Relaxed surfaces of Al4C3 (R-3m)

Miller indices refer to the conventional cell with roughly a = 3.3 Å, c = 24.9 Å. A slab's termination, or an adsorbate's site, needn't be the most stable one. Unless it was free, the lattice is the bulk crystal's, which may come from another functional.

A (0001) slab (8 Al and 6 C atoms), relaxed in r2SCAN+rVV10:
14
Lattice="3.3305 0 0 -1.6653 2.8843 0 0 0 28.7006" pbc="T T F"
Al 0 0 7.039
C 1.665 0.961 7.263
Al 1.665 0.961 9.2
C 0 0 10.2
Al 0 1.923 11.189
C 0 1.923 13.102
Al 0 0 13.438
Al 0 1.923 15.262
C 0 0 15.598
Al 0 0 17.511
C 0 1.923 18.501
Al 1.665 0.961 19.501
C 1.665 0.961 21.438
Al 0 1.923 21.662

A (0001) slab (12 Al and 9 C atoms), relaxed in r2SCAN+rVV10 with the first 9 atoms held:
21
Lattice="3.3305 0 0 -1.6653 2.8843 0 0 0 37" pbc="T T F"
Al 0 0 13.441
Al 0 1.923 15.259
C 0 0 15.596
Al 0 0 17.508
C 0 1.923 18.5
Al 1.665 0.961 19.492
C 1.665 0.961 21.404
Al 0 1.923 21.741
Al 1.665 0.961 23.559
Al 0 0 7.039
C 1.665 0.961 7.263
Al 1.665 0.961 9.2
C 0 0 10.2
Al 0 1.923 11.189
C 0 1.923 13.102
C 0 1.923 23.898
Al 0 1.923 25.811
C 1.665 0.961 26.8
Al 0 0 27.8
C 0 0 29.737
Al 1.665 0.961 29.961
